Relaxed structures from a DFT study of MoO3 (P21/c)

They can include metastable forms and reference structures, such as a clean host or a free molecule. Learned potentials proposed many of the starting structures, and made any amorphous part.

A crystal (MoO3), relaxed in rev-vdW-DF2:
{"group": "P2_1/c", "cell": {"a": 7.406, "b": 7.43, "c": 10.515, "beta": 133.16}, "sites": [["Mo", "4e", 0.0195, 0.5176, 0.2906], ["Mo", "4e", 0.4424, 0.027, 0.7143], ["O", "4e", 0.0098, 0.7432, 0.7966], ["O", "4e", 0.2031, 0.5421, 0.205], ["O", "4e", 0.2113, 0.5424, 0.7071], ["O", "4e", 0.2864, 0.0474, 0.4944], ["O", "4e", 0.294, 0.0327, 0.0035], ["O", "4e", 0.4772, 0.244, 0.2781]]}

A crystal (MoO3), relaxed in rev-vdW-DF2:
{"group": "Cmcm", "cell": {"a": 5.577, "b": 5.62, "c": 7.334}, "sites": [["Mo", "4c", 0, 0.0818, 0.75], ["O", "4a", 0, 0, 0], ["O", "8g", 0.2431, 0.2759, 0.75]]}

A crystal (MoO3), relaxed in rev-vdW-DF2:
{"group": "P2_12_12_1", "cell": {"a": 5.439, "b": 5.508, "c": 7.217}, "sites": [["Mo", "4a", 0.1702, 0.5079, 0.4899], ["O", "4a", 0.0109, 0.7804, 0.4611], ["O", "4a", 0.0618, 0.7927, 0.0374], ["O", "4a", 0.1816, 0.5092, 0.7533]]}

A crystal (MoO3), relaxed in rev-vdW-DF2:
{"group": "Pnma", "cell": {"a": 14.337, "b": 3.694, "c": 3.912}, "sites": [["Mo", "4c", 0.1021, 0.25, 0.073], ["O", "4c", 0.0646, 0.75, 0.9989], ["O", "4c", 0.0864, 0.25, 0.5192], ["O", "4c", 0.2188, 0.25, 0.0325]]}
